Relaxed structures: amorphous Si42Y36Al22 oxide

A learned potential made each cell by melting and quenching, and set its density. DFT then relaxed only the atoms.

A cell of the glass (Al7O51Si12Y11), relaxed in r2SCAN:
81
Lattice="10.2675 0 0 0 10.2675 0 0 0 10.2675" pbc="T T T"
O 8.465 2.773 0.172
Si 3.344 8.691 0.197
O 7.191 0.382 0.528
O 9.864 0.608 0.54
O 3.125 7.15 0.537
O 1.848 9.277 0.455
Al 5.152 2.874 0.574
O 1.116 5.094 0.586
Si 8.45 1.347 0.88
O 4.008 4.187 0.874
O 4.512 9.442 1.152
Y 0.907 7.057 1.269
O 5.615 6.617 1.501
O 3.071 1.378 1.801
Y 2.145 3.558 1.805
Y 6.609 8.625 1.872
O 5.709 2.582 2.214
Y 1.003 0.208 2.265
Si 3.972 0.189 2.401
O 8.448 1.463 2.526
O 10.256 8.62 2.762
O 0.616 2.263 3.038
Si 5.13 6.276 3.015
O 2.839 9.553 3.146
O 8.626 6.746 3.313
O 5.233 0.098 3.429
O 0.883 5.455 3.415
O 3.526 6.4 3.364
Si 9.332 2.436 3.483
O 8.763 3.893 3.473
Si 5.181 3.325 3.558
O 5.673 4.875 3.584
O 7.834 9.283 3.647
O 3.555 3.219 3.749
O 5.732 7.591 3.77
Si 9.047 8.225 3.791
Al 9.446 5.363 4.043
Al 2.175 6.002 4.444
Y 3.967 8.471 4.7
O 9.033 1.645 4.948
O 5.796 2.635 4.941
O 1.795 7.709 4.865
Y 6.872 0.698 4.96
O 0.854 10.259 5.174
O 9.543 8.237 5.353
Y 2.997 1.946 5.573
Si 0.793 8.667 5.701
O 9.357 5.352 5.763
O 2.818 5.239 5.859
Si 10.25 1.191 6.03
O 1.014 2.385 6.141
O 3.74 10.105 6.108
O 3.717 7.544 6.81
O 6.494 0.954 7.115
Si 3.567 5.924 7.115
Y 5.916 3.294 7.244
O 1.282 8.623 7.244
O 9.583 0.532 7.312
Si 9.123 5.316 7.331
O 3.832 2.656 7.379
O 5.056 5.358 7.481
Al 3.042 9.204 7.49
O 7.969 4.204 7.821
O 8.543 6.784 7.858
O 0.136 4.903 8.186
O 2.312 0.42 8.336
O 2.807 5.607 8.544
Al 3.118 1.907 8.825
O 4.051 8.895 9.004
Y 0.33 9.859 8.981
Y 6.027 10.189 8.969
Al 1.473 4.583 9.195
Si 8.345 7.155 9.442
O 6.096 3.824 9.638
Al 7.841 4.149 9.63
O 4.662 1.567 9.722
O 2.007 2.958 9.659
O 7.062 8.159 9.715
Y 4.745 5.755 9.881
O 9.729 7.875 9.979
O 8.092 5.759 10.23

A cell of the glass (Al6O50Si13Y10), relaxed in r2SCAN:
79
Lattice="10.1964 0 0 0 10.1964 0 0 0 10.1964" pbc="T T T"
Y 6.675 2.651 0.534
Si 9.955 7.45 0.609
O 9.481 8.983 0.571
Si 1.09 1.995 0.836
O 4.185 9.252 0.838
O 8.584 6.515 0.963
Si 3.921 0.6 1.077
Al 5.058 7.742 1.109
Y 2.118 5.313 1.184
O 9.931 1.197 1.251
O 1.127 3.456 1.439
O 2.418 1.12 1.465
O 4.137 6.35 1.746
O 0.771 7.087 1.825
O 6.262 4.64 2.001
O 3.728 3.85 2.178
O 4.749 1.124 2.407
O 7.272 1.774 2.448
Si 4.775 5.022 2.535
O 6.209 8.046 2.463
Y 8.804 10.021 2.511
Y 7.577 6.182 3.186
Si 6.039 1.381 3.419
O 1.697 5.422 3.548
Al 0.428 6.866 3.568
O 9.082 7.95 3.559
Y 3.05 2.402 3.707
O 9.537 5.38 3.943
Si 5.801 8.651 3.931
O 0.729 2.366 4.026
O 4.225 8.851 3.985
O 6.578 10.137 4.002
O 4.76 5.356 4.136
Al 0.732 4.139 4.41
O 5.358 2.339 4.512
O 9.606 0.137 4.612
O 1.586 7.801 4.586
O 2.14 0.46 4.778
O 7.242 4.956 4.904
Al 2.765 9.037 4.936
O 6.647 7.78 4.979
Si 0.614 1.112 5.114
O 2.514 3.789 5.312
Y 2.949 6.058 5.274
Y 8.554 8.545 5.744
Al 8.762 5.029 5.773
O 10.173 4.027 5.986
Y 5.639 4.101 5.977
O 9.422 6.636 6.381
O 3.463 8.381 6.423
O 0.551 1.391 6.697
O 7.689 4.153 7.147
O 4.276 5.518 7.086
O 1.749 5.964 7.34
Y 1.497 3.288 7.504
O 3.656 2.605 7.623
O 8.091 9.88 7.563
O 5.829 1.225 7.875
Si 4.058 8.692 7.892
Al 10.129 6.284 8.037
O 5.681 8.864 8.036
Si 3.166 5.937 8.229
O 3.475 10.165 8.329
Si 4.277 1.392 8.395
Si 6.702 10.099 8.393
Si 8.391 3.967 8.578
O 9.896 4.551 8.568
O 8.393 6.86 8.619
O 3.567 7.437 8.814
Y 9.464 0.551 9.22
O 8.329 2.489 9.224
O 1.107 1.871 9.41
O 2.9 4.871 9.382
O 0.623 6.979 9.53
O 7.365 4.696 9.69
O 7.147 0.285 9.916
Si 7.531 6.366 9.855
O 4.516 1.604 10.074
O 6.148 7.056 10.157

A cell of the glass (Al7O51Si12Y11), relaxed in r2SCAN:
81
Lattice="10.2675 0 0 0 10.2675 0 0 0 10.2675" pbc="T T T"
O 5.457 7.698 0.031
O 8.276 8.949 0.025
O 7.957 3.685 0.08
Y 4.245 3.767 0.234
O 5.528 0.924 0.452
O 0.845 7.878 0.493
Al 7.019 7.868 0.723
Y 3.339 0.382 0.796
O 7.796 6.268 0.802
O 9.988 5.059 1.045
Si 8.399 4.785 1.218
Y 3.683 7.11 1.173
O 2.771 5.179 1.292
Y 7.904 0.605 1.394
O 5.401 3.635 1.981
Al 1.202 4.885 2.029
O 6.804 8.97 2.124
O 9.688 1.467 2.156
O 2.001 0.789 2.503
O 4.055 9.266 2.476
O 7.874 4.237 2.647
Si 0.77 1.802 2.934
O 1.274 3.35 2.901
Si 6.479 3.483 3.136
Si 5.509 8.817 3.113
O 6.888 1.812 3.238
O 0.971 6.213 3.167
O 5.275 7.22 3.282
O 5.843 9.888 4.322
Y 2.482 9.942 4.396
O 8.5 0.064 4.549
Si 7.019 0.753 4.542
O 5.979 4.067 4.547
Si 1.847 6.341 4.47
O 0.798 1.516 4.58
O 2.915 5.128 4.589
O 2.733 7.683 4.664
Y 4.93 6.095 5.177
Y 2.292 3.172 5.4
O 3.506 1.373 5.527
O 0.725 9.052 5.502
O 8.388 7.658 5.622
Al 9.265 9.128 5.681
O 7.064 1.689 5.83
O 0.959 6.383 5.919
O 0.193 3.845 5.962
Y 9.472 1.788 6.235
O 5.819 7.826 6.404
O 6.906 5.633 6.614
Al 1.823 8.012 6.582
Si 7.316 7.194 6.721
Y 6.372 3.55 6.8
O 4.255 4.404 6.778
O 3.026 9.332 6.77
Si 0.463 5.109 6.925
Al 3.096 0.754 7.121
O 3.31 6.858 7.133
O 9.057 10.088 7.209
O 1.671 1.734 7.447
O 8.336 3.004 7.73
O 1.89 4.689 7.667
Si 3.381 5.361 7.767
O 9.665 5.588 7.964
O 7.787 7.803 8.18
O 0.975 8.103 8.214
Y 4.736 8.442 8.211
O 6.357 10.141 8.368
O 4.047 0.558 8.602
Al 8.055 9.685 8.618
O 5.604 2.653 8.722
Si 5.541 1.093 9.098
Al 1.395 1.833 9.202
O 4.03 5.523 9.22
Si 8.713 2.705 9.264
O 0.02 2.792 9.448
O 8.236 1.159 9.576
Y 9.543 6.896 9.601
Si 1.491 8.777 9.602
O 1.315 0.12 9.741
O 3.104 8.618 9.886
O 2.72 2.328 10.241

A cell of the glass (Al6O50Si13Y10), relaxed in r2SCAN:
79
Lattice="10.1964 0 0 0 10.1964 0 0 0 10.1964" pbc="T T T"
O 7.491 8.55 0.101
O 1.018 4.211 0.325
Y 1.237 7.051 0.494
O 8.595 4.332 0.59
O 4.14 4.94 0.615
O 6.777 0.846 0.942
O 1.376 1.159 0.883
O 4.442 2.236 1.004
Y 7.931 6.555 0.951
Si 10.006 4.416 1.398
O 0.183 8.671 1.491
Si 5.677 1.686 1.8
O 10.02 5.951 1.9
Si 4.105 5.728 2.033
O 5.39 6.735 2.129
O 2.694 6.509 2.225
O 10.174 3.431 2.746
O 5.175 0.455 2.848
Si 9.469 8.68 2.782
O 6.484 2.616 2.861
O 8.194 7.696 2.857
Y 0.983 1.056 3.091
O 4.242 4.584 3.142
O 9.105 0.013 3.25
O 2.568 9.717 3.211
Si 3.795 0.39 3.721
O 3.108 1.92 3.764
Al 5.71 7.051 3.845
O 0.211 8.135 4.085
Y 7.108 0.383 4.241
Al 6.593 3.848 4.18
O 6.74 5.636 4.186
Si 9.769 3.877 4.333
Al 3.723 3.482 4.372
Y 2.173 6.753 4.444
O 8.261 3.457 4.624
O 10.085 5.42 4.694
O 6.459 8.471 4.664
O 4.264 7.273 4.863
O 0.656 2.928 5.133
Y 8.409 6.785 5.119
O 5.254 3.208 5.186
O 2.56 4.653 5.181
O 4.369 10.15 5.192
O 0.847 0.286 5.386
Si 0.431 8.945 5.549
Al 5.058 8.483 6.002
O 1.714 8.176 6.129
O 7.365 0.927 6.181
Si 1.722 3.644 6.2
O 9.232 8.557 6.271
O 3.026 2.651 6.457
Y 2.705 0.356 6.71
O 5.485 5.08 6.814
Al 4.767 3.452 6.993
O 6.307 7.618 7.083
O 8.061 5.783 7.243
O 4.051 8.994 7.416
O 0.983 4.176 7.485
Si 6.482 6.075 7.527
Si 7.092 1.574 7.64
O 5.573 2.117 7.756
O 8.171 2.681 8.076
Y 8.779 8.626 8.449
O 3.905 4.158 8.507
O 7.176 0.199 8.63
Y 9.297 4.393 8.575
O 2.35 1.104 8.751
O 0.081 9.974 8.989
Al 3.837 8.559 9.092
O 6.077 5.856 9.167
O 3.558 6.808 9.19
Si 4.449 5.468 9.298
O 9.508 6.763 9.484
Si 1.422 0.173 9.769
O 2.282 8.958 9.878
O 5.028 9.378 10.012
Y 2.793 2.86 10.051
Si 6.539 9.846 10.055

A cell of the glass (Al7O51Si12Y11), relaxed in r2SCAN:
81
Lattice="10.2675 0 0 0 10.2675 0 0 0 10.2675" pbc="T T T"
O 0.093 0.561 0.117
O 0.641 7.013 0.354
O 7.487 0.018 0.54
O 2.834 5.557 0.601
O 4.943 8.872 0.942
O 6.662 2.613 1.076
Y 4.767 6.485 1.12
O 7.087 7.685 1.164
Si 6.505 9.189 1.278
Si 1.738 6.394 1.452
O 1.849 3.246 1.614
Si 0.026 0.405 1.793
Y 8.879 6.588 1.775
Al 7.43 1.205 2
O 2.748 7.506 2.055
Y 3.239 9.623 2.086
O 9.197 1.533 2.214
O 8.124 4.518 2.227
O 1.521 0.734 2.312
Si 6.809 3.603 2.405
O 0.648 5.747 2.475
O 5.464 4.53 2.631
O 9.985 9.285 2.577
O 6.51 10.044 2.7
Al 2.491 2.207 2.835
Y 10.198 3.623 2.911
O 3.95 1.286 3.089
O 6.936 2.334 3.449
O 4.681 6.479 3.886
O 8.385 7.084 3.916
O 1.614 2.917 4.168
Si 5.136 4.903 4.268
O 3.795 9.058 4.264
Y 5.466 0.612 4.54
Al 10.127 9.379 4.451
O 9.384 4.126 4.836
O 3.933 4.056 4.872
Si 4.578 7.766 4.876
O 8.439 9.507 4.928
Si 7.734 8.063 5.043
O 6.095 8.358 5.04
O 6.477 4.79 5.073
O 0.749 8.058 5.207
O 0.854 0.376 5.268
Al 2.326 3.727 5.55
Y 9.882 6.051 5.643
O 1.709 5.333 5.993
Y 7.78 3.406 6.235
O 3.756 7.379 6.23
O 6.505 1.431 6.278
Y 2.295 9.272 6.285
O 8.09 7.304 6.433
Al 0.648 1.544 6.613
O 4.47 0.003 6.78
O 1.937 2.671 6.872
O 9.263 1.794 7.058
Al 2.672 6.243 7.094
Si 5.854 0.503 7.496
O 8.981 4.969 7.506
O 1.113 0.287 7.928
O 6.214 4.173 7.938
O 6.918 9.561 7.948
O 3.58 5.102 8.043
O 1.629 7.39 7.992
Y 7.629 7.341 8.522
Si 5.08 5.051 8.666
Y 8.545 0.651 8.76
O 5.997 1.462 8.816
O 9.581 8.483 8.939
Si 9.126 4.456 9.063
O 5.537 6.527 9.192
O 8.195 3.076 9.269
Si 0.803 7.96 9.292
Si 1.537 0.372 9.497
Al 6.394 3.022 9.524
O 0.367 4.128 9.492
Y 2.4 3.58 9.816
O 2.674 1.363 9.915
O 8.47 5.726 9.907
O 1.876 9.091 9.915
O 4.953 4.113 10.028

A cell of the glass (Al6O48Si12Y10), relaxed in r2SCAN:
76
Lattice="10.0635 0 0 0 10.0635 0 0 0 10.0635" pbc="T T T"
Si 2.026 5.259 0.021
Si 7.647 3.532 0.23
O 0.875 6.337 0.287
Y 4.759 7.974 0.595
O 6.18 2.874 0.661
O 6.669 6.986 1.003
O 1.93 4.005 1.084
O 4.554 0.189 1.197
O 0.088 1.101 1.367
O 8.738 3.753 1.394
Y 2.259 0.257 1.527
O 7.641 0.388 1.527
Y 5.862 1.426 2.324
Si 8.976 0.687 2.436
O 2.723 8.427 2.497
Si 2.206 3.678 2.708
Al 6.686 6.667 2.734
O 4.903 7.146 2.796
O 2.566 2.09 2.913
O 3.57 4.555 3.027
O 6.352 4.903 3.066
O 9.414 9.436 3.242
O 8.443 6.509 3.255
O 8.464 1.898 3.454
O 0.904 4.078 3.516
Y 8.826 4.331 3.481
Si 3.68 7.828 3.613
Si 5.027 4.338 3.779
O 5.048 2.747 4.045
Al 8.741 8.054 4.062
O 6.902 8.208 4.103
O 4.378 9.092 4.466
O 6.402 0.664 4.633
O 2.962 6.805 4.67
Si 5.946 9.212 4.959
Al 7.683 1.846 5.077
O 4.916 5.144 5.24
Y 3.139 1.967 5.299
O 7.633 3.562 5.449
O 9.42 7.951 5.638
Si 3.403 5.624 5.699
O 2.555 4.18 5.825
O 1.345 0.757 6.029
O 8.665 1.015 6.217
O 0.15 5.554 6.386
O 5.984 8.849 6.522
Si 0.036 1.301 6.824
Si 9.621 6.975 6.877
Al 1.204 4.363 6.998
O 3.747 1.236 7.131
O 0.361 2.858 7.212
Y 6.944 4.766 7.247
O 3.332 6.186 7.184
O 8.232 6.645 7.653
O 0.647 7.651 7.951
Si 5.687 9.307 8.04
Y 2.251 9.842 8.005
O 4.964 3.945 8.073
O 0.081 0.599 8.324
O 6.21 0.767 8.323
Al 4.362 5.556 8.449
O 5.819 6.422 8.463
O 4.206 8.968 8.605
O 1.659 4.433 8.726
Y 4.57 2.038 9.03
O 6.675 8.602 9.13
O 8.356 2.409 9.312
Y 8.166 0.161 9.438
O 7.615 4.893 9.398
Al 7.396 6.866 9.379
O 2.444 1.433 9.628
Si 0.473 7.74 9.613
Y 0.495 2.568 9.701
O 8.984 8.029 9.886
O 3.501 5.919 9.977
O 1.575 8.856 9.985
